Relaxed point defects in CaSc2O4 (Pnma)

Each is one defect in a periodic cell, named by the atoms that it adds and removes. Nearby atoms may have rearranged, and its site needn't be the most stable one. Unless it was free, the lattice is the bulk crystal's, which may come from another functional.

O in place of one Sc atom (Ca16O65Sc31, charge -4, atomic moments summing to 0.9 μB), loosely relaxed in r2SCAN:
112
Lattice="-9.4398 -6.2752 0 9.4398 -6.2752 0 0 -6.2752 11.0948" pbc="T T T"
O 1.154 -10.158 0.156
O 1.202 -7.089 0.206
O 1.201 -3.95 0.202
O 1.155 -0.877 0.154
O 4.041 -10.157 0.765
O -5.385 -7.16 0.766
O 3.987 -7.083 0.791
O 3.998 -3.935 0.795
Sc -0.708 -10.246 1.144
Sc -0.73 -7.086 1.135
Sc 8.741 -7.077 1.144
Sc -0.717 -3.946 1.143
Sc -3.981 -8.654 1.185
Sc 5.431 -8.651 1.191
Sc 5.399 -5.514 1.23
Sc -4.212 -5.515 1.251
Ca 2.335 -8.831 1.643
Ca -7.097 -8.483 1.637
Ca 2.323 -5.52 1.666
O -2.732 -10.229 1.842
O 6.706 -7.086 1.831
O -2.725 -3.955 1.844
O -2.724 -7.069 1.853
O -0.38 -11.807 2.32
O -0.174 -8.65 2.328
O -0.15 -5.512 2.323
O -0.175 -2.385 2.349
O -4.798 -8.667 3.121
O 4.635 -8.636 3.126
O 4.493 -5.532 3.083
O -4.783 -5.498 3.19
O 2.001 -7.049 3.596
O 1.992 -3.987 3.592
O 2.113 -9.95 3.65
O -7.338 -7.372 3.656
Ca -2.249 -11.805 3.806
Ca -2.381 -8.667 3.835
Ca 7.049 -8.66 3.818
Ca -2.383 -5.513 3.78
Ca 0.936 -11.8 4.119
Sc -5.455 -10.222 4.3
Sc 4.005 -10.198 4.314
Sc -8.756 -8.682 4.263
Sc 0.669 -8.651 4.255
Sc -5.427 -7.097 4.298
Sc 3.975 -7.092 4.316
Sc 0.702 -5.523 4.266
O -0.679 -10.23 4.595
O -0.695 -6.996 4.6
O -0.774 -13.482 4.69
O -0.742 -3.973 4.669
O -3.586 -10.339 5.184
O 5.91 -7.09 5.246
O -3.568 -6.993 5.229
O 5.94 -10.201 5.275
O -5.878 -11.807 5.78
O 3.543 -11.774 5.752
O -5.782 -8.678 5.799
O 3.617 -8.632 5.807
O -1.851 -8.682 6.07
O 0.789 -5.507 6.347
O 0.818 -14.955 6.366
O 0.783 -11.821 6.437
O 0.832 -8.635 6.361
Sc -0.602 -13.338 6.723
Sc -3.934 -11.795 6.66
Sc 5.499 -11.789 6.678
Sc -0.633 -10.216 6.71
Sc -3.84 -8.651 6.697
Sc 5.52 -8.65 6.704
Sc 8.812 -10.237 6.76
Sc -0.67 -7.125 6.76
Ca 2.464 -13.371 7.168
Ca -6.978 -10.223 7.195
Ca 2.412 -10.227 7.188
Ca 2.411 -7.077 7.211
O -1.926 -14.942 7.449
O -1.938 -11.784 7.394
O -1.947 -5.52 7.429
O -4.451 -13.357 7.923
O 4.938 -13.353 7.89
O -4.459 -10.224 7.898
O 4.947 -10.226 7.909
O -1.914 -8.616 8.006
O 0.284 -10.243 8.636
O 0.317 -7.042 8.629
O 0.241 -16.52 8.651
O 0.199 -13.365 8.67
O 2.788 -14.928 9.119
O -6.622 -11.781 9.117
O 2.796 -11.799 9.13
O 2.796 -8.654 9.129
Ca -2.267 -13.36 9.333
Ca -2.3 -10.267 9.446
Ca 7.175 -10.221 9.352
Ca -2.298 -7.023 9.472
Sc -5.347 -13.358 9.809
Sc 4.074 -13.363 9.81
Sc -5.346 -10.219 9.807
Sc 4.074 -10.218 9.813
Sc 0.758 -8.646 9.833
Sc 0.773 -14.934 9.856
Sc -8.576 -11.795 9.95
Sc 0.794 -11.792 9.855
O -3.92 -14.953 10.177
O -3.954 -11.798 10.226
O 5.491 -11.779 10.224
O -3.945 -8.628 10.204
O -1.172 -14.912 10.767
O -1.119 -11.803 10.772
O 8.323 -11.776 10.765
O -1.157 -8.677 10.807

Ca in place of one O atom (Ca17O63Sc32, charge +2), relaxed in r2SCAN:
112
Lattice="-9.4398 -6.2752 0 9.4398 -6.2752 0 0 -6.2752 11.0948" pbc="T T T"
O 1.158 -10.188 0.296
O -8.267 -7.046 0.263
O 1.137 -7.047 0.337
O 1.161 -3.906 0.292
O 3.984 -10.192 0.877
O 3.991 -7.063 0.95
O -5.435 -7.046 0.878
O 3.984 -3.903 0.873
Sc 8.65 -7.048 1.147
Sc -0.777 -10.174 1.181
Sc -4.002 -8.627 1.228
Sc -3.998 -5.475 1.231
Sc -0.778 -3.918 1.189
Sc 5.408 -8.639 1.319
Sc -0.753 -7.048 1.261
Sc 5.401 -5.467 1.306
Ca 2.337 -11.763 1.677
Ca -7.102 -8.608 1.682
Ca 2.315 -8.627 1.716
Ca 2.32 -5.475 1.695
O -2.742 -10.196 1.932
O -2.737 -3.904 1.946
O -2.755 -7.05 1.976
O 6.688 -7.049 1.958
O -0.253 -11.757 2.361
O -0.213 -8.638 2.443
O -0.209 -5.457 2.443
O -0.251 -2.335 2.359
O -4.835 -8.691 3.14
O -4.832 -5.404 3.145
O 4.55 -8.617 3.217
O 4.549 -5.479 3.209
O -7.401 -7.044 3.474
O 1.952 -10.189 3.658
O 1.978 -7.05 3.655
O 1.952 -3.9 3.655
Ca -2.496 -11.767 3.893
Ca -2.354 -8.647 3.855
Ca 6.94 -8.603 3.903
Ca -2.352 -5.45 3.859
Sc 0.49 -11.609 4.163
Sc -8.959 -8.769 4.164
Sc -5.159 -7.048 4.157
Sc 0.696 -8.581 4.333
Sc 0.707 -5.512 4.333
Sc -5.474 -10.195 4.396
Sc 3.965 -10.177 4.397
Sc 3.962 -7.044 4.407
O -0.704 -13.323 4.728
O -0.788 -10.168 4.73
O -0.719 -7.046 4.722
O -0.794 -3.93 4.729
O -3.551 -10.189 5.334
O 5.881 -10.18 5.338
O -3.475 -7.046 5.29
O 5.894 -7.046 5.34
Ca 2.048 -13.341 5.561
O 3.589 -11.782 5.814
O -5.902 -11.742 5.843
O -5.836 -8.593 5.8
O 3.54 -8.61 5.839
O 0.745 -14.914 6.39
O 0.761 -11.738 6.392
O 0.747 -8.615 6.412
O 0.753 -5.465 6.415
Sc -0.705 -13.324 6.845
Sc 5.483 -11.751 6.774
Sc -3.974 -11.743 6.787
Sc -0.668 -10.177 6.844
Sc 8.774 -10.195 6.846
Sc -3.953 -8.612 6.769
Sc 5.462 -8.62 6.79
Sc -0.665 -7.044 6.806
Ca 2.397 -10.127 7.223
Ca -7.029 -10.168 7.274
Ca 2.406 -7.026 7.288
O -1.963 -14.885 7.507
O -1.959 -11.759 7.502
O 7.476 -11.753 7.495
O -1.96 -8.613 7.491
Ca 2.495 -13.228 7.947
O -4.535 -13.319 7.976
O 4.898 -13.316 8.012
O -4.534 -10.156 7.978
O 4.886 -10.211 7.979
O 0.216 -16.437 8.724
O 0.282 -13.31 8.731
O 0.219 -10.209 8.721
O 0.21 -7.045 8.705
O -6.681 -11.745 9.21
O 2.759 -8.625 9.207
O 2.775 -14.884 9.368
Ca -2.326 -13.324 9.435
Ca -2.316 -10.182 9.417
Ca 7.121 -10.191 9.424
Ca -2.25 -7.048 9.393
Sc -5.395 -13.327 9.876
Sc -8.677 -11.753 9.922
Sc -5.383 -10.205 9.896
Sc 4.052 -10.172 9.893
Sc 0.767 -8.613 9.919
Sc 0.733 -14.904 9.998
Sc 4.232 -13.369 10.041
Sc 0.698 -11.727 10.016
O -3.96 -14.89 10.253
O -3.961 -11.761 10.255
O 5.494 -11.758 10.309
O -3.907 -8.649 10.324
O 8.269 -11.753 10.824
O -1.162 -8.618 10.826
O -1.194 -14.883 10.87
O -1.21 -11.76 10.881

Ca in place of one O atom (Ca17O63Sc32, charge +4), loosely relaxed in r2SCAN:
112
Lattice="-9.4398 -6.2752 0 9.4398 -6.2752 0 0 -6.2752 11.0948" pbc="T T T"
O -8.292 -7.061 0.224
O 1.167 -10.152 0.253
O 1.132 -7.03 0.296
O 1.178 -3.94 0.266
Sc -3.272 -5.351 0.705
O -5.449 -7.104 0.823
O 4.001 -3.924 0.84
O 3.985 -7.114 0.854
O -5.22 -4.23 0.965
Sc -0.792 -10.186 1.183
Sc -4.036 -8.723 1.164
Sc 8.663 -7.051 1.17
Sc 5.419 -5.541 1.232
Sc 5.394 -8.668 1.298
Sc -0.688 -7.076 1.255
Sc -0.642 -3.856 1.261
Ca 2.092 -11.728 1.5
Ca -7.124 -8.627 1.686
Ca 2.327 -8.621 1.734
Ca 2.343 -5.491 1.683
O -2.769 -10.194 1.934
O 6.685 -7.086 1.938
O -2.828 -6.925 1.97
O -2.66 -3.905 2.019
O -0.168 -11.754 2.365
O -0.228 -8.634 2.423
O -0.15 -5.478 2.449
O -0.11 -2.293 2.4
Ca -4.885 -6.247 2.685
O 4.526 -5.482 3.122
O 4.484 -8.671 3.162
O -4.959 -8.481 3.2
O -7.297 -6.937 3.54
O 2.01 -10.206 3.576
O 1.989 -7.074 3.626
O 2.006 -3.886 3.64
Ca -2.373 -11.749 3.86
Ca -2.442 -8.604 3.884
Ca 7.028 -8.6 3.884
Ca -2.154 -5.43 3.937
Sc 0.706 -11.746 4.279
Sc -5.441 -10.236 4.333
Sc -8.773 -8.635 4.31
Sc 0.653 -8.621 4.312
Sc 3.992 -7.017 4.334
Sc 0.804 -5.489 4.345
Sc 3.848 -10.016 4.542
O -0.706 -13.32 4.671
O -0.728 -10.203 4.686
O -0.724 -7.058 4.725
O -0.683 -3.879 4.72
Sc -5.721 -7.283 4.831
O -3.701 -6.936 5.086
O 5.828 -10.227 5.198
O -3.557 -10.17 5.288
O 5.896 -7.062 5.278
O -5.893 -11.769 5.759
O 3.496 -11.745 5.761
O 3.52 -8.601 5.83
O -5.938 -8.767 5.977
O 0.771 -14.869 6.401
O 0.762 -11.768 6.386
O 0.766 -8.646 6.396
O 0.779 -5.49 6.418
Sc -0.664 -13.317 6.74
Sc -3.967 -11.793 6.734
Sc 5.481 -11.766 6.707
Sc 5.504 -8.638 6.745
Sc -0.65 -10.21 6.751
Sc 8.805 -10.182 6.808
Sc -3.938 -8.704 6.823
Sc -0.637 -7.056 6.802
Ca 2.418 -7.07 7.24
Ca -7.039 -10.249 7.311
Ca 2.36 -10.211 7.315
O -1.965 -14.908 7.429
O -1.966 -11.768 7.412
O 7.469 -11.766 7.396
O -1.966 -8.621 7.435
Ca 2.288 -13.352 7.452
O -4.575 -13.378 7.889
O 4.906 -13.348 7.906
O 4.905 -10.22 7.915
O -4.537 -10.209 7.959
O 0.176 -16.451 8.711
O 0.179 -13.314 8.721
O 0.169 -10.222 8.714
O 0.17 -7.071 8.704
O 2.751 -14.923 9.25
O -6.697 -11.785 9.217
O 2.726 -11.798 9.222
O 2.75 -8.661 9.183
Ca -2.265 -13.393 9.294
Ca -2.246 -10.156 9.278
Ca 7.13 -10.218 9.384
Ca -2.295 -7.065 9.405
Sc -5.4 -13.377 9.812
Sc 4.059 -10.233 9.83
Sc 0.735 -14.902 9.943
Sc 4.095 -13.387 9.867
Sc -8.723 -11.773 9.858
Sc 0.768 -11.756 9.93
Sc -5.388 -10.248 9.888
Sc 0.751 -8.629 9.907
O -3.915 -11.814 9.972
O -3.951 -14.925 10.22
O 5.473 -11.8 10.243
O -3.964 -8.708 10.295
O 8.25 -11.757 10.831
O -1.197 -14.875 10.877
O -1.161 -8.642 10.855
O -1.362 -11.726 10.961

Ca in place of one O atom (Ca17O63Sc32, charge +3, atomic moments summing to 0.5 μB), loosely relaxed in r2SCAN:
112
Lattice="-9.4398 -6.2752 0 9.4398 -6.2752 0 0 -6.2752 11.0948" pbc="T T T"
O -8.334 -7.05 0.224
O 1.169 -10.158 0.259
O 1.147 -7.037 0.294
O 1.194 -3.936 0.263
O -5.59 -7.25 0.724
Sc -3.161 -5.295 0.659
O 3.975 -7.13 0.873
O -5.214 -4.269 0.939
O 3.993 -3.951 0.859
Sc -0.805 -10.185 1.175
Sc -4.06 -8.736 1.156
Sc -0.675 -7.083 1.249
Sc 8.642 -7.051 1.165
Sc 5.385 -8.679 1.32
Sc 5.406 -5.548 1.251
Sc -0.607 -3.84 1.273
Ca 2.026 -11.741 1.546
Ca -7.148 -8.641 1.691
Ca 2.346 -5.504 1.705
Ca 2.317 -8.632 1.753
O -2.775 -10.196 1.929
O 6.673 -7.093 1.946
O -2.816 -6.91 1.88
O -2.633 -3.881 2.015
O -0.198 -11.752 2.37
O -0.232 -8.636 2.42
Ca -4.9 -6.195 2.399
O -0.152 -5.481 2.428
O -0.108 -2.281 2.407
O 4.516 -5.485 3.141
O 4.475 -8.694 3.168
O -4.907 -8.43 3.178
O 1.976 -10.204 3.607
O 1.98 -7.072 3.628
O -7.366 -6.975 3.586
O 2.004 -3.888 3.631
Ca -2.397 -11.753 3.864
Ca -2.443 -8.604 3.882
Ca 7.048 -8.602 3.898
Ca -2.237 -5.425 3.973
Sc 0.677 -11.744 4.291
Sc -5.443 -10.195 4.332
Sc -8.738 -8.613 4.322
Sc 0.661 -8.62 4.316
Sc 0.767 -5.48 4.333
Sc 3.98 -7.049 4.355
Sc 3.887 -10.127 4.509
O -0.719 -13.324 4.684
O -0.747 -10.192 4.69
O -0.733 -7.045 4.71
O -0.69 -3.884 4.712
Sc -5.636 -7.149 4.76
O -3.559 -10.172 5.274
O 5.874 -10.217 5.281
O 5.891 -7.061 5.272
O -3.602 -7.028 5.281
O -5.896 -11.749 5.761
O 3.528 -8.621 5.839
O 3.505 -11.766 5.936
O -5.93 -8.688 5.923
O 0.77 -14.873 6.406
O 0.753 -11.762 6.384
O 0.755 -8.633 6.391
O 0.77 -5.486 6.408
Sc -3.975 -11.776 6.728
Sc 5.483 -8.643 6.735
Sc -0.664 -13.318 6.754
Sc 5.49 -11.767 6.785
Sc -0.646 -10.203 6.753
Sc 8.8 -10.178 6.805
Sc -3.938 -8.651 6.783
Sc -0.658 -7.051 6.795
Ca 2.413 -7.063 7.227
Ca -7.022 -10.222 7.285
Ca 2.379 -10.193 7.301
O -1.961 -14.9 7.431
Ca 2.321 -13.337 7.416
O -1.966 -11.763 7.409
O 7.489 -11.758 7.448
O -1.959 -8.627 7.439
O -4.571 -13.363 7.878
O -4.539 -10.196 7.947
O 4.963 -13.361 7.991
O 4.936 -10.205 7.969
O 0.186 -16.445 8.708
O 0.183 -13.313 8.722
O 0.175 -10.219 8.712
O 0.177 -7.071 8.693
O 2.759 -14.932 9.248
O -6.7 -11.788 9.201
O 2.737 -11.805 9.232
Ca -2.25 -10.142 9.24
O 2.743 -8.669 9.165
Ca -2.273 -13.405 9.282
Ca 7.122 -10.217 9.38
Ca -2.312 -7.065 9.403
Sc -5.405 -13.394 9.788
Sc -8.723 -11.774 9.849
Sc 4.049 -10.244 9.846
Sc 0.747 -14.901 9.932
Sc 4.083 -13.398 9.883
Sc 0.773 -11.755 9.922
Sc -5.379 -10.265 9.87
Sc 0.75 -8.622 9.898
O -3.903 -11.83 9.976
O -3.944 -14.936 10.217
O 5.468 -11.807 10.271
O -3.961 -8.734 10.321
O 8.243 -11.751 10.829
O -1.187 -14.874 10.868
O -1.308 -11.71 10.923
O -1.164 -8.648 10.853

Sc in place of one O atom (Ca16O63Sc33, charge +1), loosely relaxed in r2SCAN:
112
Lattice="-9.4398 -6.2752 0 9.4398 -6.2752 0 0 -6.2752 11.0948" pbc="T T T"
O 1.184 -10.165 0.262
O -8.227 -7.054 0.25
O 1.148 -7.044 0.287
O 1.182 -3.933 0.264
O 4.096 -10.225 0.789
O 3.976 -7.068 0.829
O 3.985 -3.947 0.809
O -5.372 -6.998 0.909
Sc -3.605 -5.301 0.9
Sc -0.743 -10.194 1.189
Sc -3.996 -8.78 1.173
Sc 5.401 -8.611 1.245
Sc -0.736 -7.061 1.24
Sc 8.702 -7.048 1.176
Sc 5.398 -5.536 1.242
Sc -0.701 -3.883 1.213
Ca 2.291 -11.694 1.61
Ca -7.128 -8.641 1.701
Ca 2.344 -8.617 1.705
Ca 2.33 -5.495 1.699
O -2.736 -10.237 1.923
O 6.704 -7.05 1.919
O -2.727 -7.069 2.026
O -2.664 -3.817 1.967
O -0.176 -11.757 2.381
O -0.2 -8.639 2.423
O -0.182 -5.474 2.431
O -0.146 -2.324 2.389
Sc -4.629 -6.682 2.824
O -4.998 -8.705 3.097
O 4.504 -8.639 3.134
O 4.511 -5.512 3.137
O 1.966 -10.182 3.614
O -7.46 -7.059 3.567
O 1.975 -7.06 3.625
O 1.969 -3.92 3.642
Ca -2.413 -11.769 3.852
Ca -2.342 -8.654 3.88
Ca 7.01 -8.602 3.854
Ca -2.243 -5.399 3.92
Sc 0.668 -11.749 4.276
Sc -8.794 -8.633 4.3
Sc 0.701 -8.627 4.312
Sc 0.736 -5.492 4.325
Sc -5.474 -10.229 4.367
Sc 3.941 -10.19 4.373
Sc 3.968 -7.074 4.367
O -0.752 -13.327 4.683
O -0.74 -10.202 4.699
O -0.739 -7.059 4.727
O -0.72 -3.894 4.722
Sc -5.816 -7.138 4.78
O -3.695 -7.024 5.074
O -3.549 -10.193 5.272
O 5.891 -10.197 5.275
O 5.895 -7.06 5.283
O -5.899 -11.792 5.804
O 3.537 -8.625 5.823
O 3.479 -11.719 5.955
O -5.942 -8.752 5.961
O 0.743 -14.881 6.399
O 0.733 -11.771 6.384
O 0.764 -8.637 6.401
O 0.767 -5.484 6.405
Sc -3.974 -11.783 6.743
Sc 5.467 -11.749 6.717
Sc -3.955 -8.657 6.735
Sc 5.466 -8.639 6.724
Sc -0.681 -13.327 6.762
Sc -0.659 -10.207 6.778
Sc 8.778 -10.182 6.807
Sc -0.628 -7.056 6.802
Ca -7.053 -10.231 7.275
Ca 2.392 -10.185 7.26
Ca 2.442 -7.07 7.257
Ca 2.325 -13.333 7.406
O -1.97 -11.767 7.435
O -1.963 -8.614 7.415
O -1.964 -5.5 7.413
O -1.97 -14.901 7.457
O -4.574 -13.363 7.912
O 4.936 -13.336 7.908
O -4.507 -10.181 7.921
O 4.952 -10.21 7.952
O 0.187 -16.458 8.713
O 0.179 -13.318 8.719
O 0.169 -10.21 8.719
O 0.201 -7.059 8.709
O 2.749 -14.89 9.215
O -6.688 -11.757 9.197
O 2.734 -11.773 9.22
O 2.76 -8.64 9.186
Ca -2.284 -13.357 9.344
Ca -2.281 -10.172 9.341
Ca 7.132 -10.208 9.383
Ca -2.282 -7.056 9.384
Sc 4.102 -13.338 9.837
Sc -5.38 -10.182 9.813
Sc 4.049 -10.209 9.821
Sc 0.744 -14.895 9.935
Sc -5.377 -13.322 9.854
Sc -8.682 -11.764 9.896
Sc 0.744 -11.761 9.938
Sc 0.768 -8.625 9.906
O -3.952 -11.79 10.01
O -3.959 -14.899 10.233
O 5.497 -11.778 10.242
O -3.927 -8.615 10.23
O 8.284 -11.76 10.829
O -1.142 -8.615 10.835
O -1.194 -14.894 10.864
O -1.3 -11.755 10.927

Sc in place of one O atom (Ca16O63Sc33, charge +3), relaxed in r2SCAN:
112
Lattice="-9.4398 -6.2752 0 9.4398 -6.2752 0 0 -6.2752 11.0948" pbc="T T T"
O 1.196 -10.172 0.278
O -8.188 -7.057 0.273
O 1.147 -7.045 0.301
O 1.185 -3.933 0.277
O 4.101 -10.251 0.788
O 3.984 -7.069 0.818
O 4.025 -3.914 0.779
Sc -3.718 -5.304 0.875
Sc -3.928 -8.826 1.043
O -5.22 -6.954 0.964
Sc -0.727 -10.206 1.195
Sc 5.409 -8.598 1.235
Sc -0.692 -7.055 1.248
Sc 8.709 -7.053 1.18
Sc 5.404 -5.549 1.234
Sc -0.711 -3.89 1.211
Ca 2.336 -11.723 1.657
Ca -7.13 -8.655 1.711
Ca 2.346 -8.623 1.696
Ca 2.338 -5.493 1.697
O -2.736 -10.228 1.915
O 6.699 -7.059 1.914
O -2.707 -3.867 1.934
O -2.714 -6.991 2.035
O -0.199 -11.765 2.39
O -0.212 -8.638 2.444
O -0.186 -5.468 2.444
O -0.17 -2.333 2.398
Sc -4.456 -6.95 2.927
O -5.079 -8.734 3.049
O 4.504 -8.651 3.12
O 4.506 -5.498 3.123
O 1.978 -10.209 3.613
O -7.507 -7.055 3.631
O 1.979 -7.065 3.618
O 1.959 -3.92 3.645
Ca -2.436 -11.782 3.845
Ca 7.012 -8.604 3.848
Ca -2.247 -8.707 3.906
Ca -2.202 -5.387 3.927
Sc 0.614 -11.746 4.273
Sc -8.816 -8.646 4.305
Sc 0.74 -8.628 4.323
Sc 3.971 -7.069 4.349
Sc 0.749 -5.495 4.333
Sc -5.497 -10.245 4.377
Sc 3.948 -10.167 4.365
O -0.781 -13.333 4.687
O -0.733 -10.203 4.713
O -0.741 -7.062 4.738
O -0.723 -3.9 4.737
Sc -5.978 -7.003 4.909
O -3.782 -7.042 4.971
O -3.562 -10.188 5.257
O 5.876 -10.21 5.254
O 5.884 -7.061 5.282
O -5.902 -11.786 5.785
O 3.537 -8.637 5.784
O -5.946 -8.722 5.903
O 3.473 -11.66 5.964
O 0.745 -14.87 6.407
O 0.738 -11.788 6.387
O 0.773 -8.634 6.404
O 0.776 -5.48 6.412
Sc -3.969 -11.77 6.73
Sc 5.487 -11.725 6.737
Sc -3.969 -8.654 6.716
Sc 5.472 -8.626 6.718
Sc -0.705 -13.329 6.751
Sc -0.654 -10.209 6.786
Sc 8.791 -10.181 6.815
Sc -0.617 -7.058 6.811
Ca 2.434 -7.058 7.238
Ca -7.052 -10.217 7.262
Ca 2.367 -10.16 7.275
O -1.977 -14.904 7.449
O -1.976 -11.757 7.438
O -1.971 -8.609 7.389
O -1.967 -5.503 7.403
Ca 2.231 -13.332 7.51
O -4.582 -13.344 7.913
O 4.912 -13.329 7.872
O -4.531 -10.171 7.906
O 4.944 -10.205 7.933
O 0.184 -16.46 8.729
O 0.166 -13.322 8.737
O 0.178 -10.201 8.721
O 0.207 -7.057 8.721
O 2.738 -14.884 9.226
O -6.669 -11.758 9.195
O 2.728 -11.774 9.228
O 2.772 -8.625 9.194
Ca -2.256 -13.344 9.344
Ca -2.264 -10.148 9.322
Ca 7.156 -10.215 9.369
Ca -2.259 -7.052 9.39
Sc -5.383 -13.325 9.807
Sc 4.12 -13.333 9.826
Sc -5.395 -10.159 9.793
Sc 4.043 -10.225 9.794
Sc -8.666 -11.764 9.913
Sc 0.775 -8.619 9.918
Sc 0.732 -14.906 9.953
O -3.924 -11.752 10.04
Sc 0.73 -11.749 9.953
O -3.951 -14.897 10.17
O 5.503 -11.775 10.229
O -3.93 -8.622 10.224
O 8.299 -11.765 10.836
O -1.139 -8.616 10.838
O -1.222 -14.893 10.896
O -1.294 -11.752 10.924

Sc in place of one O atom (Ca16O63Sc33, charge +5), loosely relaxed in r2SCAN:
112
Lattice="-9.4398 -6.2752 0 9.4398 -6.2752 0 0 -6.2752 11.0948" pbc="T T T"
O 1.249 -10.101 0.248
O -8.276 -7.027 0.197
O 1.175 -3.926 0.235
O 1.099 -7.002 0.298
O -5.521 -7.277 0.788
O 4.019 -3.917 0.81
O 3.969 -7.056 0.857
Sc -3.32 -5.21 0.86
Sc -3.942 -8.794 1.037
Sc 8.696 -7.012 1.146
Sc -0.761 -10.162 1.177
Sc -0.726 -7.033 1.231
Sc 5.392 -5.495 1.23
Sc -0.64 -3.81 1.241
Sc 5.475 -8.491 1.383
Ca 2.069 -11.682 1.584
Ca -7.189 -8.68 1.628
Ca 2.343 -5.461 1.69
Ca 2.246 -8.52 1.764
O -2.739 -10.2 1.907
O 6.713 -6.999 1.942
O -2.958 -6.907 1.99
O -2.591 -3.715 2.003
O -5.074 -4.781 2.113
O -0.149 -11.729 2.368
O -0.248 -8.59 2.411
O -0.215 -5.446 2.43
O -0.045 -2.249 2.372
Sc -5.01 -6.703 2.519
O 4.473 -8.555 3.124
O 4.508 -5.465 3.126
O -4.892 -8.569 3.237
O -7.119 -6.875 3.448
O 1.942 -10.131 3.615
O 1.955 -7.03 3.62
O 1.988 -3.881 3.645
Ca -2.376 -11.737 3.844
Ca -2.443 -8.618 3.871
Ca 7.058 -8.566 3.929
Ca -2.253 -5.404 3.932
Sc 0.7 -11.703 4.299
Sc 3.918 -10.101 4.299
Sc -8.781 -8.648 4.308
Sc 0.638 -8.601 4.324
Sc 0.73 -5.483 4.311
Sc -5.458 -10.247 4.361
Sc 3.954 -7.015 4.361
O -0.684 -13.302 4.659
O -0.733 -10.197 4.689
O -0.776 -7.032 4.707
O -0.715 -3.846 4.694
Sc -5.7 -7.235 4.901
O 5.838 -10.219 5.199
O -3.69 -6.997 5.184
O -3.548 -10.177 5.287
O 5.895 -7.04 5.278
O 3.542 -8.643 5.733
O -5.899 -11.758 5.788
O 3.508 -11.735 5.79
O -5.939 -8.749 6.002
O 0.75 -14.858 6.388
O 0.752 -11.75 6.389
O 0.745 -8.619 6.395
O 0.735 -5.472 6.384
Sc -0.689 -13.304 6.742
Sc -3.95 -11.785 6.701
Sc 5.471 -11.745 6.735
Sc 5.456 -8.633 6.709
Sc -0.665 -10.197 6.773
Sc 8.753 -10.158 6.792
Sc -3.893 -8.656 6.778
Sc -0.661 -7.035 6.779
Ca -7.136 -10.234 7.221
Ca 2.399 -10.181 7.202
Ca 2.398 -7.066 7.193
O -1.991 -14.885 7.41
O -1.979 -11.757 7.442
O 7.457 -11.742 7.411
Ca 2.251 -13.332 7.454
O -1.96 -8.607 7.454
O -4.553 -13.345 7.908
O -4.463 -10.191 7.946
O 4.878 -10.206 7.906
O 4.98 -13.362 7.977
O 0.159 -16.425 8.697
O 0.153 -13.298 8.719
O 0.125 -10.209 8.724
O 0.159 -7.033 8.683
O -6.719 -11.788 9.119
O 2.729 -8.658 9.135
O 2.724 -14.893 9.184
O 2.721 -11.815 9.224
Ca -2.324 -13.342 9.309
Ca -2.27 -10.135 9.32
Ca 7.134 -10.193 9.361
Ca -2.279 -7.004 9.371
Sc -5.421 -10.229 9.643
Sc -5.441 -13.378 9.771
Sc -8.709 -11.753 9.845
Sc 4.024 -10.24 9.79
Sc 0.718 -14.878 9.922
Sc 4.072 -13.377 9.881
Sc 0.756 -11.734 9.915
Sc 0.733 -8.603 9.857
O -3.957 -14.929 10.149
O -4.092 -11.765 10.176
O 5.472 -11.798 10.241
O -4.109 -8.877 10.474
O 8.279 -11.714 10.821
O -1.185 -8.584 10.828
O -1.236 -14.858 10.883
O -1.423 -11.692 10.987
